Relaxed structures: amorphous SiO2/HfO2 with an oxide layer of 50% Ba and 50% Mo

Each slab has the added oxide between SiO2 below and HfO2 above. Learned potentials melted, quenched and relaxed it. DFT then relaxed only its middle, for up to 12 steps.

A slab (Ba4Hf24Mo4O112Si24), relaxed in r2SCAN:
168
Lattice="10.5 0 0 0 10.5 0 0 0 30" pbc="T T F"
O 7.487 4.775 5.062
O 4.785 4.361 5.171
O 6.222 2.207 5.334
O 2.153 3.563 5.531
O 9.976 4.324 5.496
O 9.567 6.902 5.527
Si 6.265 3.812 5.62
O 1.538 8.068 5.747
O 0.274 1.742 5.821
Si 8.825 5.439 5.825
O 9.984 9.557 5.916
O 6.051 10.086 5.894
O 8.296 1.01 5.988
Si 0.625 3.317 6.066
Si 3.409 4.463 6.054
O 2.889 5.972 6.076
O 4.306 8.141 6.151
Si 6.728 1.001 6.318
Si 10.488 8.053 6.265
Si 9.77 0.587 6.409
Si 2.859 7.511 6.516
Si 5.507 8.925 6.897
O 6.395 3.799 7.241
O 8.242 5.737 7.311
O 6.797 7.999 7.335
O 0.604 3.731 7.62
O 3.838 4.085 7.588
O 6.477 1.127 7.946
O 0.049 7.833 7.917
O 9.853 0.628 8.016
Si 7.15 6.618 8.129
O 2.609 7.785 8.1
O 4.895 9.647 8.216
Si 5.287 4.387 8.25
O 5.663 5.964 8.317
Si 1.29 8.192 8.944
Si 5.848 0.167 9.09
Si 0.661 3.328 9.159
O 1.386 9.819 9.16
Si 0.289 0.481 9.28
O 1.233 1.819 9.433
O 7.71 6.977 9.596
O 5.325 3.768 9.747
O 7.253 9.979 9.652
O 9.737 3.413 9.995
O 1.355 4.467 10.113
O 4.98 0.819 10.211
O 9.79 0.258 10.511
O 1.145 7.643 10.455
Si 8.187 0.089 10.805
O 9.643 5.931 10.939
Si 10.425 4.547 10.978
Si 8.044 6.216 10.976
O 7.317 4.801 11.081
O 7.571 1.483 11.318
Si 5.77 4.281 11.252
Ba 3.046 0.88 11.454
O 4.833 5.398 11.837
Si 1.162 7.886 12.096
O 8.146 9.634 12.07
O 7.761 7.124 12.285
O 5.88 3.06 12.372
O 0.201 4.154 12.518
O 2.05 9.138 12.524
Si 6.7 1.689 12.664
O 1.641 6.427 12.744
O 10.178 8.13 12.789
Si 8.575 8.369 12.935
O 5.453 0.602 13.013
Si 1.127 5.068 13.503
O 7.675 1.443 13.936
O 2.402 4.2 13.963
Ba 4.519 6.091 14.063
O 3.316 1.321 14.385
O 8.147 8.794 14.431
Si 4.725 0.546 14.462
O 7.641 5.86 14.653
O 0.249 5.454 14.836
O 4.556 9.428 14.861
Ba 1.154 10.128 14.986
Hf 7.692 0.006 15.381
O 1.843 7.529 15.546
Hf 2.829 3.014 15.598
O 4.807 3.863 15.582
O 5.678 1.093 15.653
O 9.382 0.266 16.104
O 1.249 2.076 16.097
Mo 8 5.357 16.225
O 7.675 3.627 16.335
Mo 1.132 6.215 16.404
O 2.335 4.955 16.566
Mo 4.759 9.096 16.743
O 6.543 9.306 16.784
O 4.413 7.448 16.864
Hf 5.662 2.853 17.002
O 9.624 5.821 17.011
O 3.212 10.056 17.05
O 6.79 6.135 17.272
O 3.804 2.163 17.394
O 7.013 1.513 17.814
Ba 9.911 2.048 17.782
O 0.936 6.943 18.053
Hf 3.226 0.745 18.768
O 5.569 4.053 18.797
O 4.946 9.693 18.895
O 0.836 4.395 18.963
O 8.465 4.51 19.098
O 1.664 9.623 19.144
Hf 6.687 5.769 19.314
Hf 10.084 5.885 19.272
O 8.416 10.115 19.296
Hf 6.642 0.535 19.437
O 1.883 1.889 19.489
O 8.243 7.072 19.686
O 4.704 1.533 19.91
O 5.363 6.998 20.008
O 0.078 7.572 20.468
O 10.059 2.287 20.591
Hf 1.308 3.408 20.584
O 6.986 2.086 20.695
Hf 5.044 3.341 20.653
O 2.808 7.606 20.737
Hf 4.725 8.66 20.711
Mo 1.477 8.798 20.664
Hf 8.683 8.796 20.656
Hf 8.515 3.383 20.788
O 3.248 4.166 21.058
O 6.629 9.585 21.118
O 6.655 4.712 21.153
O 10.144 4.869 21.191
O 10.376 9.88 21.25
O 3.14 10.034 21.172
O 1.457 3.507 22.826
O 4.959 3.503 22.824
O 8.454 3.505 22.823
O 1.461 8.756 22.83
O 4.954 8.755 22.823
O 8.456 8.754 22.826
O 1.456 0.784 23.022
O 4.955 0.783 23.023
O 8.456 0.781 23.02
O 1.457 6.035 23.02
O 4.957 6.032 23.018
O 8.457 6.033 23.02
Hf 3.206 4.92 23.306
Hf 6.706 4.92 23.307
Hf 10.206 4.921 23.308
Hf 3.205 10.169 23.312
Hf 6.704 10.17 23.308
Hf 10.206 10.171 23.311
Hf 1.456 2.257 24.41
Hf 4.956 2.257 24.411
Hf 8.455 2.258 24.408
Hf 1.458 7.505 24.412
Hf 4.957 7.506 24.408
Hf 8.457 7.506 24.411
O 3.204 1.11 24.837
O 6.706 1.111 24.833
O 10.205 1.112 24.835
O 3.207 3.552 24.782
O 6.706 3.554 24.784
O 10.203 3.553 24.782
O 3.208 6.359 24.833
O 6.707 6.361 24.832
O 10.207 6.361 24.835
O 3.209 8.802 24.788
O 6.704 8.803 24.783
O 10.205 8.802 24.786

A slab (Ba4Hf24Mo4O112Si24), relaxed in r2SCAN:
168
Lattice="10.5 0 0 0 10.5 0 0 0 30" pbc="T T F"
O 8.751 1.072 5.08
O 0.899 1.515 5.196
O 9.747 3.645 5.287
O 7.981 8.925 5.357
O 6.188 0.344 5.557
O 3.649 1.097 5.611
O 9.071 6.394 5.563
Si 9.928 2.061 5.667
Si 7.746 10.481 5.797
O 7.373 4.471 5.936
Si 8.949 4.845 6.069
Si 2.13 1.106 6.195
Si 8.864 7.868 6.238
O 10.311 8.581 6.317
Si 5.07 1.144 6.41
O 5.533 2.681 6.576
O 1.906 10.106 6.771
Si 6.373 3.944 7.086
O 9.815 1.931 7.296
O 2.064 2.247 7.328
O 8.029 0.079 7.402
O 5.334 5.141 7.427
Si 0.784 9.171 7.455
O 9.45 4.824 7.625
O 8.181 7.773 7.723
O 4.922 0.519 7.91
O 1.421 7.861 8.14
Si 9.256 0.728 8.235
O 7.304 3.575 8.38
O 10.433 10.126 8.467
O 3.167 4.187 8.576
Si 4.35 5.271 8.696
Si 2.384 2.801 8.791
O 3.718 6.763 8.775
Si 8.533 4.513 8.935
Si 7.829 7.481 9.258
Si 2.325 7.352 9.383
Si 4.672 0.917 9.479
O 8.027 5.916 9.525
O 3.287 1.754 9.604
O 1.031 2.999 9.572
O 8.736 1.171 9.679
O 6.352 7.723 9.925
O 5.159 4.897 10.027
O 8.814 8.441 10.118
O 5.806 1.769 10.247
O 9.298 3.912 10.211
O 1.614 6.181 10.29
O 4.521 10.071 10.307
O 2.521 8.552 10.412
Si 0.154 3.33 10.851
Si 8.857 1.309 11.28
Si 3.598 9.307 11.378
Si 6.09 7.558 11.535
Si 4.987 4.877 11.625
O 10.293 1.973 11.657
Si 8.75 8.782 11.694
Si 1.871 5.576 11.775
Si 6.072 2.013 11.866
O 7.724 2.247 11.912
O 0.945 4.262 11.889
O 4.653 8.154 11.95
O 3.444 5.266 12.026
O 8.836 10.364 12.01
O 5.987 6.049 12.144
O 5.398 3.471 12.232
O 10.023 8.079 12.344
O 7.348 8.24 12.302
O 2.891 9.913 12.627
O 5.75 0.921 12.929
O 1.434 6.514 13.031
Si 0.308 7.552 13.636
Ba 1.733 0.799 14.359
Ba 3.622 7.668 14.454
O 1.112 8.591 14.54
Ba 7.572 1.043 14.812
O 9.726 7.067 14.764
O 10.097 2.359 14.931
O 3.344 2.837 14.866
O 4.561 5.419 15.425
O 5.936 9.641 15.405
O 6.193 3.173 15.458
Mo 4.536 3.69 15.799
O 3.27 9.847 15.937
O 9.867 9.924 16.03
O 10.024 4.792 16.298
Mo 10.194 8.244 16.27
Mo 10.19 3.089 16.536
Mo 4.822 9.747 16.746
Ba 7.396 5.378 16.784
O 1.304 2.536 17.18
O 8.617 2.516 17.209
O 8.793 7.655 17.219
O 1.169 7.889 17.171
O 5.013 8.017 17.309
O 5.133 0.795 17.544
O 4.337 3.526 17.578
O 6.883 3.749 18.956
O 10.213 3.744 18.986
O 3.325 9.154 19.003
O 6.816 6.453 19.077
O 3.285 6.569 19.149
O 6.815 8.97 19.134
O 10.266 9.002 19.124
O 6.93 1.242 19.207
O 10.243 1.214 19.158
O 3.241 1.574 19.233
Hf 5.211 2.372 19.166
O 10.312 6.516 19.191
Hf 1.383 2.412 19.297
Hf 8.547 2.522 19.45
Hf 1.545 7.858 19.377
Hf 5.034 7.855 19.418
Hf 8.565 7.831 19.465
O 4.862 4.016 20.422
O 1.739 4.054 20.43
Hf 6.771 5.102 20.572
Hf 10.313 5.141 20.575
Hf 3.3 10.489 20.599
Hf 3.316 5.298 20.683
Hf 6.811 10.357 20.667
Hf 10.287 10.36 20.665
O 1.592 9.271 20.843
O 8.537 4.013 20.865
O 5.007 9.275 20.883
O 5.087 1.297 21.016
O 8.549 9.231 20.954
O 1.484 1.291 21.077
O 8.58 1.272 21.125
O 1.54 6.55 21.093
O 5.089 6.522 21.084
O 8.522 6.513 21.063
O 3.298 0.131 22.752
O 6.802 0.129 22.752
O 10.297 0.136 22.754
O 3.297 5.379 22.756
O 6.798 5.38 22.754
O 10.305 5.386 22.759
O 3.299 2.656 22.949
O 6.801 2.656 22.948
O 10.3 2.663 22.945
O 6.801 7.906 22.949
O 10.302 7.912 22.948
O 3.3 7.905 22.951
Hf 1.548 1.545 23.234
Hf 5.049 1.543 23.236
Hf 8.552 1.544 23.238
Hf 1.55 6.793 23.243
Hf 5.05 6.792 23.239
Hf 8.552 6.795 23.238
Hf 3.299 4.128 24.34
Hf 6.801 4.128 24.337
Hf 10.301 4.129 24.34
Hf 3.301 9.379 24.336
Hf 6.802 9.379 24.337
Hf 10.301 9.382 24.338
O 1.548 0.174 24.707
O 5.05 0.172 24.709
O 8.548 0.172 24.712
O 1.55 5.423 24.719
O 5.048 5.421 24.712
O 8.547 5.421 24.709
O 1.548 2.98 24.763
O 5.051 2.98 24.762
O 8.552 2.98 24.765
O 1.55 8.233 24.766
O 5.051 8.231 24.763
O 8.552 8.23 24.765

A slab (Ba4Hf24Mo4O112Si24), relaxed in r2SCAN:
168
Lattice="10.5 0 0 0 10.5 0 0 0 31" pbc="T T F"
O 8.5 3.417 5.245
O 6.526 1.433 5.763
Si 7.221 2.867 6.164
O 3.839 0.305 6.333
O 5.876 3.805 6.377
Si 9.366 3.855 6.634
Si 5.399 0.698 6.729
O 9.153 5.465 6.787
O 0.466 3.497 6.854
O 6.089 9.77 6.997
O 1.533 9.385 7.184
Si 2.679 0.043 7.481
O 8.234 2.994 7.517
O 3.312 3.668 7.478
O 7.688 7.738 7.575
O 1.906 1.447 7.712
Si 4.943 3.433 7.688
Si 1.785 3.06 7.779
O 5.182 1.82 7.92
Si 8.811 6.591 7.907
O 10.291 7.312 8.1
Si 6.584 8.789 8.165
Si 1.046 8.331 8.363
O 2.461 7.602 8.806
O 5.242 8.067 8.787
O 3.459 9.999 8.827
O 5.672 4.279 8.868
O 8.081 5.749 9.105
O 7.314 9.8 9.213
O 1.367 3.552 9.276
Si 3.756 8.474 9.358
O 0.505 9.265 9.577
Si 6.688 5.147 9.77
O 3.218 5.17 10.455
O 5.709 6.178 10.554
Si 2.305 3.828 10.663
Si 7.788 9.711 10.735
O 3.245 2.482 10.874
O 3.795 7.901 10.873
O 8.871 8.536 10.902
O 7.25 4.25 11.005
Si 0.028 8.545 10.959
Si 4.177 6.33 11.117
O 8.282 0.711 11.165
O 0.43 7.056 11.226
O 5.357 0.897 11.747
O 6.573 9.168 11.684
Si 4.216 1.993 12.091
O 1.564 3.986 12.147
O 0.321 9.612 12.155
Si 6.569 3.889 12.441
O 5.038 3.364 12.463
Ba 9.051 6.207 12.645
Si 8.284 1.356 12.667
O 4.15 6.109 12.709
Si 6.039 10.263 12.745
O 7.601 2.792 12.949
O 9.786 1.622 13.129
O 3.451 1.385 13.376
O 6.481 5.206 13.386
O 2.602 9.37 13.389
O 7.384 0.301 13.504
Si 1.013 9.318 13.578
Si 1.653 4.093 13.794
O 5.019 9.751 13.833
O 0.564 7.884 14.111
Si 3.563 10.414 14.177
O 0.751 5.328 14.29
O 3.171 4.304 14.421
Mo 4.723 5.388 14.36
Si 0.037 1.514 14.549
O 1.17 2.703 14.513
O 0.6 0.006 14.62
O 9.191 6.607 15.237
Si 0.287 6.677 15.215
O 4.375 6.79 15.219
O 3.231 0.021 15.706
O 5.675 4.593 15.728
O 6.007 1.075 15.806
O 9.572 1.732 15.807
O 1.015 6.996 16.581
O 6.094 8.951 16.719
Ba 2.769 2.195 17.092
Mo 6.052 0.131 17.213
Ba 8.681 8.019 17.337
Ba 3.125 8.331 17.303
O 0.298 3.512 17.581
Mo 9.636 2.253 17.655
O 5.374 2.875 17.686
O 8.088 3.033 17.666
Mo 5.934 4.514 17.682
O 7.717 0.308 17.99
O 0.51 0.811 17.97
O 4.495 5.521 17.977
O 7.422 5.575 17.991
O 4.429 0.283 18.089
O 9.404 1.793 19.625
O 2.49 6.932 19.713
O 9.523 6.961 19.675
O 2.589 1.67 19.751
O 6.03 4.335 19.751
O 2.47 9.643 19.769
O 6.013 1.596 19.921
O 2.455 4.432 19.858
O 9.539 4.491 19.936
O 5.973 6.836 19.919
O 6.055 9.604 19.881
O 9.505 9.709 19.851
Hf 0.788 0.462 19.969
Hf 7.79 5.726 20.129
Hf 7.734 0.437 20.161
Hf 4.277 0.471 20.187
Hf 0.753 5.704 20.185
Hf 4.195 5.752 20.174
Hf 2.499 3.042 21.33
Hf 2.467 8.332 21.334
Hf 9.525 8.339 21.338
O 0.714 1.934 21.427
Hf 6.017 3.018 21.373
Hf 9.495 3.084 21.363
Hf 6.008 8.265 21.37
O 4.24 1.945 21.643
O 7.816 1.918 21.61
O 0.744 7.144 21.583
O 4.181 7.186 21.609
O 7.816 7.182 21.564
O 0.772 4.461 21.823
O 4.29 4.46 21.764
O 7.698 4.456 21.777
O 0.769 9.692 21.769
O 4.224 9.689 21.79
O 7.775 9.689 21.813
O 2.503 3.302 23.48
O 5.999 3.305 23.482
O 9.505 3.309 23.478
O 2.504 8.553 23.471
O 6.004 8.557 23.475
O 9.504 8.559 23.479
O 2.505 0.58 23.673
O 6.006 0.585 23.668
O 9.505 0.585 23.665
O 2.504 5.827 23.667
O 6.005 5.832 23.67
O 9.503 5.836 23.676
Hf 0.751 4.717 23.962
Hf 4.254 4.713 23.961
Hf 7.755 4.719 23.963
Hf 0.754 9.967 23.957
Hf 4.256 9.967 23.957
Hf 7.755 9.968 23.958
Hf 2.505 2.051 25.064
Hf 6.005 2.05 25.063
Hf 9.506 2.052 25.06
Hf 2.505 7.301 25.055
Hf 6.005 7.303 25.058
Hf 9.505 7.306 25.064
O 0.751 3.344 25.436
O 4.25 3.346 25.44
O 7.756 3.344 25.433
O 0.757 8.596 25.43
O 4.254 8.595 25.429
O 7.754 8.598 25.431
O 0.753 0.902 25.486
O 4.257 0.904 25.485
O 7.756 0.902 25.486
O 0.756 6.155 25.487
O 4.254 6.154 25.481
O 7.752 6.156 25.492

A slab (Ba4Hf24Mo4O112Si24), relaxed in r2SCAN:
168
Lattice="10.5 0 0 0 10.5 0 0 0 30" pbc="T T F"
O 1.021 2.878 5.18
O 8.848 3.365 5.16
O 9.662 0.844 5.311
O 3.728 3.622 5.346
O 8.934 8.699 5.308
O 1.872 5.429 5.367
O 8.555 5.945 5.39
O 5.6 1.878 5.648
O 6.349 4.383 5.642
Si 10.038 2.383 5.7
Si 2.183 3.877 5.776
Si 7.954 4.515 5.906
O 3.03 7.819 5.994
Si 8.817 10.15 6.042
Si 5.149 3.364 6.094
Si 9.135 7.288 6.109
O 4.617 9.996 6.163
O 7.244 10.468 6.159
Si 1.817 6.752 6.322
O 0.26 7.228 6.287
Si 5.798 0.552 6.539
Si 4.233 8.568 6.829
O 5.679 7.827 7.024
O 10.024 2.492 7.328
O 2.139 3.711 7.396
O 8.171 4.303 7.522
O 8.223 7.359 7.468
O 9.385 9.998 7.544
O 4.959 3.397 7.722
O 2.187 6.271 7.834
O 5.723 0.973 8.121
Si 6.803 7.678 8.193
Si 9.48 3.697 8.27
O 3.749 8.803 8.343
O 1.15 9.013 8.341
O 0.044 4.913 8.373
Si 1.66 4.864 8.429
Si 10.202 9.527 8.825
Si 5.246 2.319 8.902
O 6.338 6.433 9.12
O 7.019 8.964 9.197
Si 2.449 8.758 9.283
O 9.438 8.368 9.729
O 10.346 0.287 9.826
O 6.448 2.879 9.833
O 9.269 3.186 9.796
O 2.481 4.876 9.822
O 3.991 2.103 9.921
O 2.17 7.466 10.204
O 2.648 9.939 10.35
Si 8.009 8.692 10.5
Si 6.059 6.446 10.717
Si 2.866 6.147 10.798
O 4.447 6.542 10.96
Si 6.48 3.459 11.345
O 7.107 7.583 11.31
Si 9.987 0.161 11.403
Si 9.429 3.096 11.422
O 6.458 5.057 11.385
Si 3.75 2.282 11.538
O 8.53 9.878 11.517
O 2.52 3.233 11.873
O 0.048 4.13 11.937
Si 2.382 10.085 11.927
O 9.866 1.642 11.986
O 7.905 3.128 12.032
O 5.191 2.824 12.124
O 2.175 5.764 12.207
O 0.77 10.031 12.18
O 3.302 0.895 12.264
Si 1.536 4.271 12.66
O 3.045 9.012 12.946
O 5.758 10.442 13.59
O 9.726 6.371 14.104
O 1.597 4.233 14.223
Mo 4.239 9.879 14.23
Ba 7.687 1.411 14.726
O 8.876 3.765 14.763
Ba 2.083 6.727 14.882
O 3.335 0.579 15.103
O 4.367 8.474 15.27
Mo 9.233 5.343 15.394
O 9.351 10.203 15.44
O 7.766 5.979 16.239
O 5.703 0.399 16.431
O 0.431 7.993 16.441
O 4.878 3.072 16.54
O 0.168 5.276 16.526
Mo 10.26 9.647 16.831
Ba 2.16 2.909 16.948
O 1.143 0.208 16.988
O 7.41 2.328 17.276
Mo 5.712 1.841 17.451
O 2.631 6.701 17.603
Ba 3.421 9.436 17.66
Hf 0.623 6.543 18.193
O 9.224 9.716 18.241
Hf 7.24 6.366 18.258
O 3.883 1.425 18.373
O 9.154 7.113 18.358
O 5.726 7.749 18.525
O 0.489 2.252 18.791
O 5.579 5.163 18.875
O 2.966 4.447 19.136
O 7.934 4.661 19.074
O 0.853 8.362 19.087
Hf 3.862 6.244 19.21
O 0.224 4.865 19.251
O 6.085 1.49 19.377
Hf 9.289 3.25 19.517
O 9.082 1.255 20.025
O 3.729 8.275 19.962
Hf 9.194 8.32 20.099
O 7.488 7.008 20.278
Hf 4.022 1.415 20.367
O 2.406 10.481 20.356
Hf 0.74 1.206 20.507
Hf 5.84 8.315 20.537
Hf 1.64 4.423 20.635
O 2.28 6.382 20.624
O 7.576 9.549 20.583
Hf 6.427 4.596 20.663
O 2.403 2.52 20.832
Hf 1.818 8.425 20.811
Hf 7.302 1.069 20.867
O 7.765 3.115 21.017
O 5.12 6.405 21.139
O 10.283 7.024 21.134
O 10.464 9.825 21.135
O 5.055 3.126 21.153
O 10.461 3.15 21.192
O 5.127 10.276 21.163
O 1.101 1.319 22.781
O 6.354 1.321 22.8
O 1.102 4.814 22.785
O 6.352 4.82 22.799
O 1.102 8.319 22.782
O 6.354 8.316 22.799
O 3.826 1.318 22.987
O 9.073 1.315 22.984
O 3.828 4.814 22.99
O 9.072 4.816 22.978
O 3.829 8.319 22.989
O 9.073 8.315 22.975
Hf 4.944 3.066 23.286
Hf 10.191 3.066 23.262
Hf 4.945 6.567 23.283
Hf 10.192 6.565 23.262
Hf 4.942 10.068 23.282
Hf 10.19 10.065 23.261
Hf 2.349 1.315 24.37
Hf 7.609 1.314 24.382
Hf 2.353 4.813 24.372
Hf 7.609 4.815 24.379
Hf 2.353 8.316 24.37
Hf 7.611 8.313 24.377
O 1.059 3.065 24.737
O 1.06 6.566 24.737
O 1.057 10.071 24.736
O 3.501 3.063 24.807
O 6.315 3.07 24.759
O 8.757 3.066 24.795
O 3.5 6.566 24.799
O 6.313 6.567 24.759
O 8.758 6.565 24.793
O 3.499 10.066 24.803
O 6.313 10.068 24.754
O 8.757 10.06 24.796

A slab (Ba4Hf24Mo4O112Si24), relaxed in r2SCAN:
168
Lattice="10.5 0 0 0 10.5 0 0 0 31" pbc="T T F"
O 0.058 4.29 5.476
O 0.013 8.662 5.468
O 8.322 10.027 5.547
O 9.067 2.102 5.585
O 1.52 6.485 5.719
O 8.272 7.332 5.742
O 2.605 4.09 5.841
O 2.578 8.879 5.808
O 6.614 1.457 5.866
O 8.034 4.657 5.939
Si 9.26 3.594 6.145
Si 9.034 8.709 6.118
Si 8.101 0.973 6.221
Si 1.323 4.971 6.216
Si 1.286 8.006 6.197
O 4.821 10.1 6.232
O 4.25 2.17 6.325
O 4.728 7.453 6.362
Si 5.319 1.043 6.721
O 4.949 4.838 6.664
Si 8.076 6.075 6.746
Si 3.943 8.838 6.658
Si 3.852 3.66 6.754
Si 5.199 6.271 7.368
O 6.773 6.34 7.63
O 9.126 8.83 7.742
O 8.233 0.871 7.844
O 9.481 3.463 7.763
O 1.112 4.947 7.844
O 9.29 6.03 7.827
O 1.049 8.034 7.809
O 3.565 8.89 8.237
O 5.707 0.946 8.312
O 3.523 3.583 8.314
Si 10.117 4.784 8.466
Si 10.39 8.672 8.745
O 4.507 6.543 8.816
Si 7.152 0.854 9.063
O 1.491 1.993 9.091
O 0.416 10.136 9.058
Si 2.663 2.999 9.517
Si 3.812 7.87 9.488
Si 0.609 0.927 9.956
O 7.249 9.98 9.984
O 7.372 2.032 10.139
O 10.069 4.671 10.052
O 10.017 7.859 10.069
O 9.739 1.639 10.23
O 7.905 6.198 10.443
O 2.606 7.314 10.449
O 4.667 8.841 10.474
O 3.047 3.25 10.968
Si 8.875 5.018 11.121
Si 8.879 7.359 11.092
O 1.505 0.455 11.19
Si 8.67 2.097 11.394
Si 7.398 9.933 11.613
O 8.224 3.706 11.698
O 8.315 8.599 11.926
O 9.539 6.202 12.107
Si 2.488 7.282 12.109
Si 4.576 9.121 12.076
O 8.065 0.766 12.197
O 10.047 2.321 12.538
O 1.49 8.57 12.497
O 6.039 9.648 12.464
Si 1.863 10.166 12.533
O 3.502 10.251 12.605
O 3.993 7.717 12.662
O 1.963 6.008 12.86
Ba 3.214 3.882 13.477
O 1.029 0.333 13.727
Si 0.032 1.687 13.924
Ba 10.315 7.159 14.44
O 9.233 1.249 14.755
O 1.111 2.634 14.772
O 7.692 6.603 14.886
O 5.036 5.419 15.187
O 5.433 8.31 15.373
O 3.501 2.218 15.743
Mo 6.142 6.734 15.674
O 9.57 9.107 15.979
Hf 9.058 0.431 16.542
Mo 1.884 2.093 16.639
Ba 4.876 10.434 16.732
O 0.972 7.551 16.77
O 0.158 1.625 16.935
O 7.27 0.514 17.396
O 7.562 3.588 17.495
O 6.293 6.564 17.482
O 2.495 0.603 17.55
O 2.024 3.556 17.626
Ba 4.789 4.092 17.621
Mo 10.202 8.303 17.732
O 8.856 7.211 17.919
O 9.615 10.013 18.311
Mo 7.832 3.578 19.188
O 8.889 5.006 19.381
Hf 7.267 6.856 19.427
O 0.64 8.21 19.361
O 6.807 8.849 19.413
O 4.8 0.065 19.476
Hf 7.437 0.271 19.471
O 8.91 2.105 19.509
O 6.452 2.193 19.511
O 3.697 2.443 19.488
O 1.254 1.735 19.632
O 3.519 5.444 19.556
O 6.352 4.889 19.66
Hf 2.67 0.31 19.778
O 0.945 5.486 19.846
Hf 1.957 3.688 19.893
O 3.262 8.745 20.076
Hf 2.258 6.962 20.29
O 8.808 7.206 20.675
O 8.945 10.312 20.719
O 5.735 7.091 20.831
Hf 5.021 1.853 20.927
Hf 5.119 9.052 21.026
Hf 10.306 1.454 21.062
O 0.238 3.462 21.054
Hf 4.803 5.242 21.238
Hf 10.088 8.715 21.241
O 1.037 10.216 21.222
Hf 9.879 5.345 21.33
O 6.372 0.249 21.427
O 3.377 0.829 21.593
O 3.01 3.906 21.62
O 5.607 3.473 21.802
O 8.229 4.138 21.763
O 0.879 7.248 21.806
O 3.333 6.56 21.979
O 9.073 1.38 22.725
O 1.13 1.792 22.864
O 4.143 9.315 22.852
O 0.815 5.059 23.018
O 9.122 6.176 23.075
O 9.294 9.006 23.131
O 5.705 5.39 23.191
O 6.609 8.764 23.273
Hf 2.213 3.558 23.437
Hf 7.639 0.11 23.54
Hf 2.498 0.213 23.472
Hf 7.197 3.871 23.458
O 6.502 1.949 23.613
Hf 2.105 6.82 23.694
O 1.647 8.789 23.809
O 3.525 2.109 23.964
Hf 7.776 7.293 24.22
Hf 10.196 1.794 24.383
O 3.141 5.015 24.443
O 8.83 3.29 24.504
Hf 9.985 5.102 24.6
Hf 4.984 8.929 24.675
Hf 10.369 9.073 24.841
O 7.707 5.365 24.906
O 3.688 7.343 24.901
O 1.017 0.345 24.993
O 9.019 0.251 25.048
Hf 5.111 1.7 25.046
O 0.793 3.483 25.026
Hf 4.995 5.603 25.006
O 0.568 6.762 25.086
O 6.303 0.01 25.166
O 3.79 10.492 25.205
O 6.073 7.315 25.439
O 5.442 3.65 25.52
O 8.835 8.051 25.613
